Relaxed structures from a DFT study of Si substituting for Ni at the Σ5 (210)[001] symmetric tilt grain boundary in fluorite NiSi2

They can include metastable forms and reference structures, such as a clean host or a free molecule. Learned potentials proposed many of the starting structures, and made any amorphous part.

A periodic cell (Ni83Si169), relaxed in r2SCAN with the first 42 atoms held:
252
Lattice="10.7722 0 0 5.3861 12.0437 0 0 0 25.7388" pbc="T T T"
Si 12.147 4.046 0.102
Si 4.014 4.057 0.12
Ni 2.696 5.966 0.09
Si 9.455 10.068 0.102
Si 12.093 10.079 0.12
Ni 10.775 11.988 0.09
Si 9.263 4.115 0.163
Si 6.57 10.136 0.163
Si 6.797 3.93 0.279
Si 14.876 9.952 0.279
Ni 10.621 0.058 0.409
Ni 7.928 6.08 0.409
Si 1.195 1.73 1.262
Si 4.316 1.717 1.298
Si 9.155 1.817 1.287
Si 12.395 7.739 1.298
Si 6.462 7.84 1.287
Si 9.274 7.751 1.262
Ni 6.696 1.787 1.36
Ni 4.003 7.809 1.36
Ni 10.716 3.628 1.915
Ni 8.023 9.65 1.915
Ni 5.268 3.761 1.99
Ni 13.347 9.783 1.99
Si 3.988 5.501 23.761
Si 6.817 5.533 23.784
Si 9.336 5.643 23.813
Si 12.13 5.596 23.805
Si 12.068 11.523 23.761
Si 9.437 11.618 23.805
Si 14.896 11.555 23.784
Si 6.643 11.665 23.813
Ni 5.478 3.757 24.126
Ni 10.667 3.772 24.136
Ni 7.974 9.794 24.136
Ni 13.557 9.779 24.126
Si 9.615 1.795 24.716
Si 6.922 7.817 24.716
Si 6.573 1.77 24.83
Si 3.88 7.792 24.83
Si 2.765 2.062 25.245
Si 10.844 8.084 25.245
Si 12.136 5.445 2.304
Si 3.982 5.641 2.288
Si 9.443 11.467 2.304
Si 12.062 11.663 2.289
Si 6.718 5.475 2.421
Si 9.37 5.473 2.357
Si 6.678 11.495 2.355
Si 14.797 11.497 2.421
Ni 2.697 1.211 3.012
Ni 10.778 7.232 3.011
Ni 8.149 1.221 3.22
Ni 5.456 7.241 3.218
Si 6.712 2.995 3.598
Si 12.11 3.012 3.646
Si 9.418 9.032 3.641
Si 14.793 9.017 3.596
Si 4.005 3.032 3.689
Si 9.449 3.02 3.735
Si 6.755 9.042 3.73
Si 12.085 9.053 3.689
Ni 2.653 4.872 4.14
Ni 10.731 10.89 4.14
Ni 8.098 4.845 4.195
Ni 5.407 10.865 4.192
Si 1.378 0.589 4.831
Si 4.018 0.607 4.826
Si 9.46 6.614 4.832
Si 12.1 6.635 4.828
Si 6.723 0.581 4.869
Si 9.462 0.581 4.898
Si 4.029 6.608 4.869
Si 6.765 6.604 4.901
Ni 5.369 2.382 5.486
Ni 10.831 2.385 5.501
Ni 8.138 8.409 5.492
Ni 13.453 8.412 5.485
Si 4.017 4.224 5.981
Si 6.733 4.192 5.989
Si 9.449 4.208 6.005
Si 12.144 4.232 5.995
Si 6.753 10.224 6.004
Si 9.452 10.249 5.996
Si 12.103 10.247 5.981
Si 14.821 10.214 5.99
Ni 10.788 6.002 6.638
Ni 8.092 12.011 6.634
Ni 5.378 5.972 6.668
Ni 13.467 11.994 6.663
Si 9.434 1.74 7.244
Si 6.743 7.772 7.236
Si 1.368 1.744 7.264
Si 4.053 1.753 7.278
Si 6.74 1.757 7.269
Si 4.036 7.784 7.276
Si 9.457 7.799 7.259
Si 12.134 7.802 7.288
Ni 2.701 3.605 7.776
Ni 8.097 3.589 7.753
Ni 5.41 9.595 7.752
Ni 10.788 9.634 7.766
Si 9.429 5.397 8.418
Si 12.112 5.4 8.442
Si 6.755 11.395 8.437
Si 9.428 11.409 8.435
Si 4.072 5.375 8.497
Si 6.743 5.365 8.457
Si 14.808 11.337 8.462
Si 12.17 11.363 8.493
Ni 10.753 1.086 9.044
Ni 8.086 7.178 9.021
Ni 5.429 1.108 9.084
Ni 13.473 7.153 9.083
Si 9.42 2.932 9.541
Si 4.18 3.021 9.523
Si 11.968 3.012 9.468
Si 6.76 8.993 9.547
Si 6.788 2.956 9.627
Si 4.087 8.957 9.641
Si 9.414 9.031 9.559
Si 12.101 9 9.641
Ni 10.719 4.79 10.25
Ni 5.463 4.753 10.269
Ni 13.51 10.717 10.267
Ni 8.09 10.842 10.275
Si 6.777 0.407 10.94
Si 6.836 6.431 10.94
Si 4.03 6.465 10.937
Si 9.312 6.535 10.921
Si 12.156 6.573 10.888
Si 4.248 0.432 10.965
Si 9.496 0.378 10.958
Si 1.231 0.531 10.984
Si 2.672 2.512 11.226
Ni 8.167 2.257 11.274
Ni 5.502 8.277 11.269
Ni 10.66 8.296 11.262
Si 9.167 4.256 11.865
Si 6.561 10.237 11.867
Si 9.561 10.25 12
Si 12.116 4.363 12.053
Si 5.341 3.941 12.371
Si 13.39 9.969 12.375
Si 4.169 1.908 13.003
Si 9.539 1.894 13.047
Si 6.745 1.963 13.007
Ni 13.456 6.106 13.012
Si 6.888 7.933 13.044
Si 4.022 8.002 12.975
Si 12.13 7.994 12.996
Ni 5.461 0.015 13.053
Si 1.16 2.114 13.176
Si 9.371 8.093 13.169
Ni 8.217 5.979 13.334
Ni 5.538 11.954 13.282
Si 6.89 4.277 14.148
Si 14.948 10.301 14.142
Si 9.725 4.186 14.157
Si 3.785 4.307 14.161
Si 7.028 10.211 14.169
Si 11.877 10.286 14.207
Ni 12.189 4.236 14.282
Ni 9.475 10.24 14.259
Ni 2.816 2.234 14.78
Ni 8.138 2.388 14.818
Ni 5.446 8.419 14.797
Ni 10.892 8.268 14.879
Si 4.093 0.36 15.199
Si 9.485 0.538 15.241
Si 6.725 0.559 15.208
Si 12.179 6.405 15.189
Si 4.028 6.597 15.179
Si 6.779 6.568 15.244
Si 1.363 0.528 15.293
Si 9.445 6.552 15.313
Ni 5.38 4.804 15.891
Ni 13.468 10.821 15.906
Ni 10.705 4.793 16.106
Ni 8.011 10.812 16.111
Si 1.375 3.011 16.449
Si 4.067 2.971 16.521
Si 6.738 3.008 16.533
Si 4.054 9.026 16.531
Si 9.445 9.036 16.484
Si 9.41 2.995 16.621
Si 6.712 9.016 16.619
Si 12.157 9.002 16.58
Ni 5.419 1.15 17.026
Ni 13.513 7.167 17.025
Ni 10.767 1.169 17.072
Ni 8.059 7.192 17.08
Si 4.061 5.402 17.705
Si 6.699 5.422 17.71
Si 12.136 11.431 17.71
Si 14.788 11.447 17.718
Si 9.391 5.433 17.781
Si 12.136 5.429 17.751
Si 6.701 11.453 17.788
Si 9.436 11.454 17.76
Ni 2.713 3.616 18.331
Ni 8.023 3.632 18.383
Ni 5.332 9.652 18.385
Ni 10.788 9.653 18.364
Si 1.343 1.825 18.871
Si 4.059 1.795 18.862
Si 6.704 1.792 18.877
Si 9.409 1.812 18.88
Si 4.018 7.81 18.879
Si 6.711 7.832 18.888
Si 12.14 7.816 18.864
Si 9.421 7.85 18.874
Ni 8.063 0.025 19.512
Ni 5.371 6.04 19.515
Ni 10.779 6.071 19.542
Ni 2.699 0.05 19.55
Si 6.708 4.258 20.148
Si 9.414 4.284 20.125
Si 12.124 4.258 20.136
Si 6.723 10.303 20.127
Si 14.783 10.283 20.144
Si 4.022 4.241 20.15
Si 9.428 10.283 20.154
Si 12.104 10.271 20.167
Ni 5.374 2.415 20.649
Ni 10.751 2.448 20.629
Ni 13.454 8.437 20.647
Ni 8.057 8.467 20.634
Si 6.729 0.64 21.312
Si 1.35 0.697 21.338
Si 9.403 0.659 21.301
Si 4.036 6.659 21.311
Si 6.71 6.677 21.303
Si 9.432 6.716 21.337
Si 4.008 0.673 21.373
Si 12.087 6.693 21.372
Ni 2.679 4.896 21.941
Ni 8.076 4.924 21.908
Ni 5.38 10.945 21.904
Ni 10.759 10.922 21.952
Si 6.745 3.055 22.429
Si 9.399 3.095 22.411
Si 6.704 9.116 22.413
Si 14.824 9.076 22.429
Si 4.042 3.048 22.512
Si 12.079 3.084 22.51
Si 9.388 9.106 22.513
Si 12.122 9.069 22.512
Ni 2.654 1.309 23.137
Ni 8.071 1.267 23.111
Ni 5.377 7.289 23.112
Ni 10.735 7.33 23.137

A periodic cell (Ni83Si169), relaxed in r2SCAN with the first 42 atoms held:
252
Lattice="10.7722 0 0 5.3861 12.0437 0 0 0 25.7388" pbc="T T T"
Si 12.147 4.046 0.102
Si 4.014 4.057 0.12
Ni 2.696 5.966 0.09
Si 9.455 10.068 0.102
Si 12.093 10.079 0.12
Ni 10.775 11.988 0.09
Si 9.263 4.115 0.163
Si 6.57 10.136 0.163
Si 6.797 3.93 0.279
Si 14.876 9.952 0.279
Ni 10.621 0.058 0.409
Ni 7.928 6.08 0.409
Si 1.195 1.73 1.262
Si 4.316 1.717 1.298
Si 9.155 1.817 1.287
Si 12.395 7.739 1.298
Si 6.462 7.84 1.287
Si 9.274 7.751 1.262
Ni 6.696 1.787 1.36
Ni 4.003 7.809 1.36
Ni 10.716 3.628 1.915
Ni 8.023 9.65 1.915
Ni 5.268 3.761 1.99
Ni 13.347 9.783 1.99
Si 3.988 5.501 23.761
Si 6.817 5.533 23.784
Si 9.336 5.643 23.813
Si 12.13 5.596 23.805
Si 12.068 11.523 23.761
Si 9.437 11.618 23.805
Si 14.896 11.555 23.784
Si 6.643 11.665 23.813
Ni 5.478 3.757 24.126
Ni 10.667 3.772 24.136
Ni 7.974 9.794 24.136
Ni 13.557 9.779 24.126
Si 9.615 1.795 24.716
Si 6.922 7.817 24.716
Si 6.573 1.77 24.83
Si 3.88 7.792 24.83
Si 2.765 2.062 25.245
Si 10.844 8.084 25.245
Si 12.137 5.444 2.302
Si 3.982 5.64 2.286
Si 9.443 11.466 2.301
Si 12.061 11.662 2.287
Si 6.718 5.473 2.421
Si 9.37 5.471 2.355
Si 6.676 11.494 2.355
Si 14.797 11.495 2.419
Ni 2.698 1.208 3.009
Ni 10.777 7.229 3.011
Ni 8.149 1.216 3.218
Ni 5.456 7.238 3.218
Si 6.713 2.991 3.593
Si 12.111 3.007 3.642
Si 9.417 9.028 3.642
Si 14.792 9.014 3.593
Si 4.005 3.027 3.686
Si 9.448 3.016 3.73
Si 6.755 9.038 3.731
Si 12.084 9.05 3.686
Ni 2.653 4.866 4.137
Ni 10.731 10.887 4.136
Ni 8.098 4.839 4.193
Ni 5.404 10.861 4.193
Si 1.379 0.585 4.826
Si 4.019 0.605 4.824
Si 9.459 6.606 4.829
Si 12.1 6.627 4.825
Si 6.722 0.577 4.867
Si 9.458 0.575 4.897
Si 4.03 6.6 4.868
Si 6.766 6.596 4.896
Ni 5.371 2.38 5.476
Ni 10.83 2.378 5.492
Ni 8.137 8.399 5.494
Ni 13.451 8.402 5.477
Si 4.022 4.214 5.977
Si 6.737 4.181 5.986
Si 9.448 4.197 6
Si 12.144 4.22 5.99
Si 6.754 10.218 5.999
Si 9.45 10.242 5.99
Si 12.098 10.235 5.976
Si 14.815 10.204 5.987
Ni 10.79 5.988 6.631
Ni 8.093 12.008 6.628
Ni 5.382 5.959 6.663
Ni 13.455 11.981 6.663
Si 9.436 1.726 7.232
Si 6.745 7.75 7.238
Si 6.725 1.747 7.266
Si 1.373 1.75 7.256
Si 4.052 1.763 7.276
Si 4.038 7.769 7.264
Si 9.453 7.773 7.258
Si 12.133 7.787 7.277
Ni 8.102 3.562 7.746
Ni 5.409 9.584 7.746
Ni 2.705 3.594 7.76
Ni 10.782 9.619 7.761
Si 9.445 5.355 8.412
Si 12.125 5.371 8.426
Si 14.806 11.335 8.449
Si 6.753 11.376 8.415
Si 9.426 11.394 8.424
Si 4.067 5.341 8.484
Si 6.731 5.316 8.452
Si 12.145 11.364 8.489
Ni 10.775 1.088 9.015
Ni 8.085 7.112 9.02
Ni 5.388 1.112 9.066
Ni 13.476 7.135 9.063
Si 9.449 2.909 9.524
Si 1.331 2.956 9.538
Si 6.766 8.944 9.526
Si 9.409 8.984 9.541
Si 6.758 2.926 9.615
Si 4.03 2.968 9.629
Si 4.075 8.95 9.624
Si 12.115 8.988 9.623
Ni 5.422 4.707 10.245
Ni 10.782 4.744 10.223
Ni 8.088 10.774 10.227
Ni 13.501 10.726 10.251
Si 6.708 0.408 10.918
Si 9.509 0.374 10.916
Si 1.259 0.484 10.9
Si 4.081 0.519 10.88
Si 6.819 6.396 10.928
Si 4.037 6.451 10.908
Si 9.345 6.506 10.893
Si 12.162 6.539 10.871
Ni 8.161 2.225 11.239
Ni 2.589 2.265 11.25
Ni 5.494 8.272 11.247
Ni 10.676 8.284 11.237
Si 9.203 4.205 11.772
Si 6.54 10.248 11.832
Si 12.267 4.245 11.943
Si 9.581 10.274 11.944
Si 5.3 3.944 12.346
Si 13.4 9.985 12.365
Ni 5.386 0.045 12.935
Ni 13.468 6.07 12.902
Si 4.027 8.004 12.948
Si 9.577 1.887 13
Si 4.071 1.954 12.967
Si 6.702 1.966 12.959
Si 6.899 7.936 13.008
Si 12.148 8.001 12.952
Si 1.277 2.088 13.141
Si 9.351 8.125 13.118
Ni 8.21 5.947 13.189
Ni 5.543 11.989 13.257
Si 9.645 4.178 14.061
Si 3.77 4.313 14.149
Si 6.86 4.291 14.103
Si 7.03 10.223 14.132
Si 14.968 10.318 14.117
Ni 9.476 10.254 14.219
Si 11.845 10.326 14.161
Ni 12.11 4.239 14.256
Ni 2.839 2.258 14.83
Ni 8.145 2.408 14.766
Ni 10.889 8.262 14.846
Ni 5.454 8.428 14.768
Si 12.326 6.497 15.027
Si 4.116 0.369 15.137
Si 9.49 0.547 15.21
Si 6.725 0.584 15.164
Si 4.075 6.616 15.177
Si 6.777 6.578 15.207
Si 9.377 6.591 15.231
Si 1.369 0.542 15.267
Ni 5.384 4.819 15.864
Ni 13.462 10.84 15.868
Si 10.849 4.808 16.04
Ni 8.014 10.83 16.074
Si 1.475 2.907 16.504
Si 6.733 3.016 16.506
Si 4.063 9.057 16.51
Si 9.453 9.058 16.465
Si 4.094 2.997 16.552
Si 9.373 2.977 16.61
Si 6.709 9.039 16.597
Si 12.147 9.026 16.554
Ni 5.426 1.155 16.997
Ni 8.047 7.211 17.05
Ni 13.534 7.201 17
Ni 10.763 1.176 17.061
Si 4.079 5.42 17.696
Si 6.683 5.44 17.704
Si 12.143 11.443 17.692
Si 9.433 11.47 17.734
Si 14.777 11.462 17.698
Si 9.331 5.474 17.831
Si 12.215 5.488 17.842
Si 6.714 11.466 17.77
Ni 2.737 3.627 18.372
Ni 8.009 3.641 18.372
Ni 5.334 9.679 18.369
Ni 10.785 9.679 18.35
Si 1.347 1.826 18.891
Si 4.075 1.795 18.858
Si 6.706 1.797 18.866
Si 9.407 1.821 18.885
Si 4.021 7.838 18.872
Si 6.71 7.852 18.875
Si 9.412 7.883 18.866
Si 12.135 7.854 18.859
Ni 8.062 0.031 19.506
Ni 2.705 0.056 19.544
Ni 5.367 6.06 19.512
Ni 10.769 6.092 19.553
Si 6.702 4.27 20.145
Si 9.412 4.284 20.133
Si 6.721 10.316 20.121
Si 9.429 10.292 20.148
Si 14.788 10.293 20.138
Si 4.035 4.253 20.177
Si 12.119 4.265 20.159
Si 12.101 10.28 20.161
Ni 5.382 2.417 20.648
Ni 10.749 2.448 20.634
Ni 13.454 8.45 20.643
Ni 8.05 8.479 20.631
Si 6.731 0.641 21.31
Si 1.354 0.698 21.337
Si 9.4 0.661 21.299
Si 4.032 6.668 21.309
Si 6.71 6.685 21.301
Si 9.422 6.726 21.343
Si 4.011 0.675 21.373
Si 12.088 6.703 21.376
Ni 8.07 4.924 21.909
Ni 5.38 10.953 21.902
Ni 2.678 4.902 21.952
Ni 10.758 10.925 21.951
Si 6.746 3.055 22.431
Si 9.395 3.096 22.415
Si 6.701 9.122 22.412
Si 14.825 9.082 22.427
Si 4.043 3.049 22.513
Si 12.08 3.085 22.513
Si 9.386 9.109 22.511
Si 12.12 9.073 22.512
Ni 2.655 1.309 23.137
Ni 8.071 1.266 23.112
Ni 5.376 7.29 23.111
Ni 10.733 7.332 23.139

A periodic cell (Ni83Si169), relaxed in r2SCAN with the first 42 atoms held:
252
Lattice="10.7722 0 0 5.3861 12.0437 0 0 0 25.7388" pbc="T T T"
Si 12.147 4.046 0.102
Si 4.014 4.057 0.12
Ni 2.696 5.966 0.09
Si 9.455 10.068 0.102
Si 12.093 10.079 0.12
Ni 10.775 11.988 0.09
Si 9.263 4.115 0.163
Si 6.57 10.136 0.163
Si 6.797 3.93 0.279
Si 14.876 9.952 0.279
Ni 10.621 0.058 0.409
Ni 7.928 6.08 0.409
Si 1.195 1.73 1.262
Si 4.316 1.717 1.298
Si 9.155 1.817 1.287
Si 12.395 7.739 1.298
Si 6.462 7.84 1.287
Si 9.274 7.751 1.262
Ni 6.696 1.787 1.36
Ni 4.003 7.809 1.36
Ni 10.716 3.628 1.915
Ni 8.023 9.65 1.915
Ni 5.268 3.761 1.99
Ni 13.347 9.783 1.99
Si 3.988 5.501 23.761
Si 6.817 5.533 23.784
Si 9.336 5.643 23.813
Si 12.13 5.596 23.805
Si 12.068 11.523 23.761
Si 9.437 11.618 23.805
Si 14.896 11.555 23.784
Si 6.643 11.665 23.813
Ni 5.478 3.757 24.126
Ni 10.667 3.772 24.136
Ni 7.974 9.794 24.136
Ni 13.557 9.779 24.126
Si 9.615 1.795 24.716
Si 6.922 7.817 24.716
Si 6.573 1.77 24.83
Si 3.88 7.792 24.83
Si 2.765 2.062 25.245
Si 10.844 8.084 25.245
Si 12.135 5.446 2.297
Si 3.982 5.641 2.282
Si 9.444 11.465 2.309
Si 12.062 11.663 2.29
Si 6.717 5.474 2.418
Si 9.371 5.473 2.353
Si 6.676 11.493 2.355
Si 14.799 11.494 2.419
Ni 2.694 1.207 3.013
Ni 10.778 7.231 3.01
Ni 8.155 1.216 3.217
Ni 5.456 7.242 3.212
Si 6.717 2.99 3.585
Si 12.106 3.006 3.648
Si 9.421 9.034 3.639
Si 14.791 9.017 3.594
Si 4.003 3.027 3.679
Si 9.451 3.015 3.735
Si 6.755 9.042 3.727
Si 12.082 9.055 3.688
Ni 2.649 4.869 4.133
Ni 8.1 4.842 4.19
Ni 5.406 10.86 4.194
Ni 10.733 10.891 4.156
Si 1.376 0.585 4.833
Si 4.011 0.603 4.828
Si 9.461 6.611 4.829
Si 12.097 6.631 4.826
Si 6.735 0.576 4.867
Si 9.462 0.577 4.901
Si 4.021 6.612 4.852
Si 6.771 6.607 4.885
Ni 5.378 2.377 5.464
Ni 10.827 2.376 5.511
Ni 8.141 8.411 5.482
Ni 13.447 8.41 5.479
Si 4.026 4.216 5.953
Si 6.736 4.185 5.971
Si 9.445 4.199 6.001
Si 12.143 4.223 5.985
Si 6.751 10.222 6.004
Si 9.448 10.247 6.005
Si 12.104 10.242 5.997
Si 14.818 10.21 5.988
Ni 5.375 5.975 6.64
Ni 10.786 5.99 6.642
Ni 8.08 12.011 6.65
Ni 13.477 11.989 6.677
Si 4.063 1.744 7.248
Si 6.731 1.736 7.243
Si 6.742 7.771 7.213
Si 9.456 7.788 7.244
Si 9.45 1.736 7.272
Si 1.36 1.75 7.283
Si 4.031 7.789 7.261
Si 12.126 7.799 7.279
Ni 2.721 3.59 7.745
Ni 8.09 3.569 7.755
Ni 5.407 9.59 7.757
Ni 10.781 9.619 7.787
Si 6.728 5.346 8.399
Si 4.047 5.373 8.424
Si 9.451 5.353 8.423
Si 12.137 5.366 8.412
Si 6.743 11.39 8.444
Si 9.422 11.394 8.445
Si 12.155 11.366 8.498
Si 14.817 11.355 8.475
Ni 8.077 7.132 8.993
Ni 5.404 1.102 9.071
Ni 10.779 1.103 9.105
Ni 13.466 7.155 9.077
Si 4.059 2.936 9.531
Si 6.76 8.978 9.541
Si 1.379 2.937 9.555
Si 6.741 2.917 9.555
Si 9.435 2.92 9.568
Si 4.064 9.001 9.629
Si 9.407 8.993 9.568
Si 12.102 9.007 9.665
Ni 5.392 4.72 10.207
Ni 10.822 4.696 10.204
Ni 8.082 10.798 10.257
Ni 13.495 10.767 10.281
Si 6.807 6.51 10.84
Si 9.363 6.5 10.828
Si 4.106 0.505 10.918
Si 4.044 6.554 10.853
Si 12.117 6.552 10.858
Si 6.709 0.428 10.961
Si 9.477 0.435 10.979
Si 1.312 0.539 10.974
Ni 2.732 2.355 11.297
Ni 8.068 2.361 11.319
Ni 5.473 8.293 11.278
Ni 10.652 8.264 11.284
Si 4.023 4.211 11.93
Si 6.831 4.29 11.917
Si 9.295 4.321 11.877
Si 6.549 10.239 11.866
Si 12.198 4.248 11.994
Si 9.563 10.248 11.977
Si 13.386 9.977 12.382
Ni 2.721 6.021 12.822
Ni 10.774 12.002 12.922
Si 9.611 1.897 13.026
Si 3.993 7.994 12.999
Si 12.17 7.957 12.992
Si 6.61 1.942 13.064
Si 4.188 1.976 13.082
Si 6.918 7.882 13.053
Si 1.273 2.094 13.15
Si 9.306 8.123 13.19
Ni 5.58 11.967 13.24
Si 14.97 10.321 14.124
Si 9.563 4.282 14.21
Si 7.029 10.199 14.165
Si 11.841 10.292 14.184
Ni 12.182 4.239 14.269
Si 3.753 4.293 14.293
Si 6.969 4.374 14.253
Ni 9.475 10.238 14.254
Ni 8.146 2.39 14.782
Ni 5.435 8.43 14.799
Ni 2.81 2.235 14.861
Ni 10.904 8.238 14.859
Si 4.098 0.35 15.185
Si 9.493 0.544 15.222
Si 6.722 0.561 15.198
Si 12.188 6.371 15.195
Si 4.038 6.617 15.225
Si 6.794 6.589 15.25
Si 1.36 0.526 15.294
Si 9.412 6.56 15.31
Ni 5.364 4.793 15.876
Ni 13.459 10.834 15.882
Ni 10.7 4.784 16.108
Ni 8.009 10.815 16.106
Si 1.368 3.014 16.478
Si 6.738 2.996 16.537
Si 4.045 9.046 16.531
Si 9.458 9.042 16.476
Si 4.061 2.967 16.593
Si 9.408 2.99 16.616
Si 6.707 9.024 16.618
Si 12.146 9.013 16.569
Ni 5.427 1.144 17.028
Ni 13.504 7.184 17.03
Ni 10.753 1.164 17.066
Ni 8.057 7.205 17.092
Si 4.048 5.405 17.714
Si 6.7 5.424 17.707
Si 12.141 11.43 17.713
Si 14.776 11.447 17.714
Si 9.389 5.439 17.786
Si 12.124 5.44 17.756
Si 6.698 11.457 17.784
Si 9.433 11.457 17.757
Ni 2.695 3.631 18.368
Ni 8.019 3.63 18.382
Ni 5.327 9.655 18.382
Ni 10.787 9.656 18.36
Si 1.332 1.827 18.872
Si 4.055 1.797 18.873
Si 6.706 1.79 18.886
Si 9.405 1.812 18.883
Si 4.015 7.818 18.884
Si 6.706 7.84 18.892
Si 12.135 7.824 18.869
Si 9.421 7.856 18.88
Ni 8.064 0.023 19.518
Ni 2.696 0.054 19.547
Ni 5.369 6.041 19.506
Ni 10.775 6.076 19.547
Si 6.705 4.259 20.148
Si 9.41 4.285 20.122
Si 6.72 10.306 20.125
Si 14.783 10.283 20.148
Si 4.018 4.247 20.169
Si 12.116 4.265 20.156
Si 9.425 10.287 20.152
Si 12.103 10.27 20.167
Ni 10.743 2.449 20.633
Ni 8.054 8.472 20.636
Ni 5.371 2.417 20.653
Ni 13.453 8.438 20.652
Si 6.727 0.64 21.314
Si 1.348 0.699 21.339
Si 9.402 0.659 21.305
Si 4.034 6.659 21.311
Si 6.709 6.678 21.298
Si 9.428 6.72 21.339
Si 4.005 0.672 21.375
Si 12.085 6.694 21.374
Ni 8.075 4.925 21.906
Ni 5.381 10.947 21.904
Ni 2.677 4.9 21.954
Ni 10.757 10.921 21.951
Si 6.745 3.057 22.43
Si 9.395 3.095 22.414
Si 6.702 9.118 22.414
Si 14.824 9.078 22.43
Si 4.04 3.049 22.516
Si 12.077 3.084 22.51
Si 9.386 9.106 22.513
Si 12.12 9.07 22.515
Ni 2.653 1.309 23.138
Ni 8.069 1.267 23.113
Ni 5.377 7.288 23.109
Ni 10.733 7.331 23.138
